Relaxed structures from a DFT study of atomic N adsorbed on Al-terminated Al3Ta(110)

They can include metastable forms and reference structures, such as a clean host or a free molecule. Learned potentials proposed many of the starting structures, and made any amorphous part.

A slab (Al66NTa18), relaxed in rev-vdW-DF2 with the first 48 atoms held:
85
Lattice="10.8783 0 0 -2.7196 12.8247 0 0 0 22.5" pbc="T T F"
Al 1.36 2.138 6
Al 4.079 2.138 6
Al 6.799 2.138 6
Al 9.518 2.138 6
Al -1.36 6.412 6
Al 1.36 6.412 6
Al 4.079 6.412 6
Al 6.799 6.412 6
Al -1.36 10.687 6
Al 1.36 10.687 6
Al 4.079 10.687 6
Al 6.799 10.687 6
Al 0 0 7.36
Ta 2.72 0 7.36
Al 5.439 0 7.36
Ta 8.159 0 7.36
Ta 0 4.275 7.36
Al 2.72 4.275 7.36
Ta 5.439 4.275 7.36
Al 8.159 4.275 7.36
Al 0 8.55 7.36
Ta 2.72 8.55 7.36
Al 5.439 8.55 7.36
Ta 8.159 8.55 7.36
Al 1.36 2.138 8.72
Al 4.079 2.138 8.72
Al 6.799 2.138 8.72
Al 9.518 2.138 8.72
Al -1.36 6.412 8.72
Al 1.36 6.412 8.72
Al 4.079 6.412 8.72
Al 6.799 6.412 8.72
Al -1.36 10.687 8.72
Al 1.36 10.687 8.72
Al 4.079 10.687 8.72
Al 6.799 10.687 8.72
Ta 0 0 10.079
Al 2.72 0 10.079
Ta 5.439 0 10.079
Al 8.159 0 10.079
Al 0 4.275 10.079
Ta 2.72 4.275 10.079
Al 5.439 4.275 10.079
Ta 8.159 4.275 10.079
Ta 0 8.55 10.079
Al 2.72 8.55 10.079
Ta 5.439 8.55 10.079
Al 8.159 8.55 10.079
Al 1.358 2.14 11.409
Al 4.077 2.139 11.412
Al 6.8 2.141 11.412
Al 9.519 2.141 11.412
Al 1.355 6.425 11.432
Al 4.083 6.424 11.432
Al 6.799 6.405 11.407
Al 9.518 6.408 11.405
Al -1.358 10.69 11.407
Al 1.353 10.682 11.438
Al 4.084 10.682 11.439
Al 6.797 10.69 11.407
Ta 2.717 0.014 12.786
Ta 8.159 0.008 12.79
Ta -0.002 4.281 12.778
Ta 5.437 4.275 12.786
Ta 8.155 8.528 12.757
Ta 2.718 8.675 12.948
Al -0.001 0.007 13.004
Al 5.437 0.036 12.95
Al 2.716 4.304 13.002
Al 8.159 4.277 12.991
Al -0.029 8.565 12.982
Al 5.463 8.562 12.982
Al 1.357 2.154 14.047
Al -1.353 6.411 14.044
Al 6.789 6.409 14.045
Al -1.412 10.668 14.046
Al 6.848 10.666 14.046
Al 9.519 2.145 14.052
Al 4.067 2.165 14.06
Al 6.805 2.156 14.065
Al 1.373 6.418 14.101
Al 4.06 6.417 14.103
Al 1.192 10.786 14.157
Al 4.242 10.783 14.158
N 2.717 9.887 14.61

A slab (Al66NTa18), relaxed in rev-vdW-DF2 with the first 48 atoms held:
85
Lattice="10.8783 0 0 -2.7196 12.8247 0 0 0 22.5" pbc="T T F"
Al 1.36 2.138 6
Al 4.079 2.138 6
Al 6.799 2.138 6
Al 9.518 2.138 6
Al -1.36 6.412 6
Al 1.36 6.412 6
Al 4.079 6.412 6
Al 6.799 6.412 6
Al -1.36 10.687 6
Al 1.36 10.687 6
Al 4.079 10.687 6
Al 6.799 10.687 6
Al 0 0 7.36
Ta 2.72 0 7.36
Al 5.439 0 7.36
Ta 8.159 0 7.36
Ta 0 4.275 7.36
Al 2.72 4.275 7.36
Ta 5.439 4.275 7.36
Al 8.159 4.275 7.36
Al 0 8.55 7.36
Ta 2.72 8.55 7.36
Al 5.439 8.55 7.36
Ta 8.159 8.55 7.36
Al 1.36 2.138 8.72
Al 4.079 2.138 8.72
Al 6.799 2.138 8.72
Al 9.518 2.138 8.72
Al -1.36 6.412 8.72
Al 1.36 6.412 8.72
Al 4.079 6.412 8.72
Al 6.799 6.412 8.72
Al -1.36 10.687 8.72
Al 1.36 10.687 8.72
Al 4.079 10.687 8.72
Al 6.799 10.687 8.72
Ta 0 0 10.079
Al 2.72 0 10.079
Ta 5.439 0 10.079
Al 8.159 0 10.079
Al 0 4.275 10.079
Ta 2.72 4.275 10.079
Al 5.439 4.275 10.079
Ta 8.159 4.275 10.079
Ta 0 8.55 10.079
Al 2.72 8.55 10.079
Ta 5.439 8.55 10.079
Al 8.159 8.55 10.079
Al 1.353 2.146 11.409
Al 4.068 2.143 11.402
Al 6.81 2.149 11.431
Al 9.531 2.134 11.425
Al 1.351 6.419 11.419
Al 4.064 6.418 11.425
Al 6.781 6.403 11.416
Al 9.508 6.409 11.411
Al -1.364 10.678 11.41
Al 1.349 10.685 11.401
Al 4.092 10.678 11.43
Al 6.813 10.688 11.425
Ta 2.644 0.002 12.774
Al 5.253 0.001 12.816
Ta 5.418 4.224 12.828
Ta -0.014 4.285 12.782
Ta 8.14 8.524 12.786
Ta 2.703 8.617 12.825
Ta 5.482 12.822 12.769
Al 2.694 4.293 13.01
Al 8.155 4.262 12.989
Al -0.024 8.544 13.004
Al 5.432 8.549 12.992
Al 8.145 12.822 13.023
N 6.592 -0.001 14.118
Al 1.306 2.146 14.055
Al 3.983 2.143 14.05
Al 9.508 2.16 14.087
Al 1.358 6.432 14.064
Al 4.056 6.422 14.08
Al 6.775 6.391 14.068
Al 9.515 6.406 14.055
Al -1.418 10.678 14.056
Al 1.259 10.692 14.05
Al 6.79 10.654 14.086
Al 6.802 1.964 14.227
Al 4.081 10.858 14.214
